Relaxed structures: Pb3HgVP4

Hydrostatic pressure was applied to Pb3HgVP4. The atoms and the lattice relaxed at each pressure.

Pb3HgVP4 (P-43m), at 2 GPa, relaxed in PBEsol:
{"group": "P-43m", "cell": {"a": 6.144}, "sites": [["Hg", "1b", 0.5, 0.5, 0.5], ["P", "4e", 0.2088, 0.2088, 0.2088], ["Pb", "3c", 0, 0.5, 0.5], ["V", "1a", 0, 0, 0]]}

Pb3HgVP4 (P-43m), at 4 GPa, relaxed in PBEsol:
{"group": "P-43m", "cell": {"a": 6.083}, "sites": [["Hg", "1b", 0.5, 0.5, 0.5], ["P", "4e", 0.2094, 0.2094, 0.2094], ["Pb", "3c", 0, 0.5, 0.5], ["V", "1a", 0, 0, 0]]}

Pb3HgVP4 (P-43m), at 6 GPa, relaxed in PBEsol:
{"group": "P-43m", "cell": {"a": 6.029}, "sites": [["Hg", "1b", 0.5, 0.5, 0.5], ["P", "4e", 0.2099, 0.2099, 0.2099], ["Pb", "3c", 0, 0.5, 0.5], ["V", "1a", 0, 0, 0]]}

Pb3HgVP4 (P-43m), at 8 GPa, relaxed in PBEsol:
{"group": "P-43m", "cell": {"a": 5.98}, "sites": [["Hg", "1b", 0.5, 0.5, 0.5], ["P", "4e", 0.2103, 0.2103, 0.2103], ["Pb", "3c", 0, 0.5, 0.5], ["V", "1a", 0, 0, 0]]}
